Relaxed point defects in Zr3CuS (Cmcm)

Each is one defect in a periodic cell, named by the atoms that it adds and removes. Nearby atoms may have rearranged, and its site needn't be the most stable one. Unless it was free, the lattice is the bulk crystal's, which may come from another functional.

One S vacancy (Cu10S9Zr30), relaxed in r2SCAN:
49
Lattice="0 0 9.3559 -8.9751 -5.7184 0 8.9751 -5.7184 0" pbc="T T T"
S -5.379 -5.718 0
S -1.764 -5.718 0
S 1.764 -5.718 0
S 5.379 -5.718 0
Zr -3.584 -7.38 0.636
Zr 0 -7.45 0.634
Zr 3.584 -7.38 0.636
Zr -1.681 -1.565 0.575
Zr 1.681 -1.565 0.575
Zr 0 -10.632 2.227
Zr -5.397 -4.856 2.329
Zr -1.787 -4.87 2.334
Zr 1.787 -4.87 2.334
Zr 5.397 -4.856 2.329
Cu -3.552 -2.837 2.284
Cu 0 -2.821 2.328
Cu 3.552 -2.837 2.284
Cu -1.779 -8.577 2.382
Cu 1.779 -8.577 2.382
Zr -3.605 -7.372 4.03
Zr 3.605 -7.372 4.03
Zr -1.8 -1.654 4.044
Zr 1.8 -1.654 4.044
Zr 0 -7.357 4.061
S -5.39 -5.718 4.678
S -1.813 -5.718 4.678
S 1.813 -5.718 4.678
S 5.39 -5.718 4.678
S 0 0 4.678
Zr -1.8 -9.783 5.312
Zr 1.8 -9.783 5.312
Zr -3.605 -4.064 5.326
Zr 0 -4.08 5.295
Zr 3.605 -4.064 5.326
Cu 0 -8.616 7.028
Zr -5.397 -6.58 7.027
Zr -1.787 -6.566 7.022
Zr 1.787 -6.566 7.022
Zr 5.397 -6.58 7.027
Cu -1.779 -2.86 6.974
Cu 1.779 -2.86 6.974
Cu -3.552 -8.599 7.072
Cu 3.552 -8.599 7.072
Zr 0 -0.805 7.128
Zr -3.584 -4.056 8.72
Zr 3.584 -4.056 8.72
Zr 0 -3.987 8.721
Zr -1.681 -9.872 8.781
Zr 1.681 -9.872 8.781

One Cu vacancy (Cu9S10Zr30), relaxed in r2SCAN:
49
Lattice="0 0 9.3559 -8.9751 -5.7184 0 8.9751 -5.7184 0" pbc="T T T"
S -5.399 -5.753 0.025
S 5.399 -5.753 0.025
S -1.791 -5.701 0.025
S 1.791 -5.701 0.025
S 0 -0.028 0.006
Zr 0 -7.354 0.637
Zr -3.558 -7.378 0.66
Zr 3.558 -7.378 0.66
Zr -1.779 -1.703 0.675
Zr 1.779 -1.703 0.675
Zr 0 -10.598 2.339
Cu -1.747 -8.6 2.339
Cu 1.747 -8.6 2.339
Zr -5.379 -4.83 2.339
Zr 5.379 -4.83 2.339
Zr -1.644 -4.713 2.339
Zr 1.644 -4.713 2.339
Cu -3.562 -2.864 2.339
Cu 3.562 -2.864 2.339
Zr -3.558 -7.378 4.018
Zr 0 -7.354 4.041
Zr 3.558 -7.378 4.018
Zr -1.779 -1.703 4.003
Zr 1.779 -1.703 4.003
S -5.399 -5.753 4.653
S 5.399 -5.753 4.653
S -1.791 -5.701 4.653
S 1.791 -5.701 4.653
S 0 -0.028 4.672
Zr -1.791 -9.796 5.315
Zr 1.791 -9.796 5.315
Zr -3.597 -4.077 5.297
Zr 3.597 -4.077 5.297
Zr 0 -4.093 5.435
Cu -3.598 -8.585 7.017
Cu 0 -8.558 7.017
Cu 3.598 -8.585 7.017
Zr -1.814 -6.562 7.017
Zr 1.814 -6.562 7.017
Zr -5.344 -6.531 7.017
Zr 5.344 -6.531 7.017
Cu -1.889 -2.834 7.017
Cu 1.889 -2.834 7.017
Zr 0 -0.887 7.017
Zr 0 -4.093 8.598
Zr -1.791 -9.796 8.719
Zr 1.791 -9.796 8.719
Zr -3.597 -4.077 8.737
Zr 3.597 -4.077 8.737
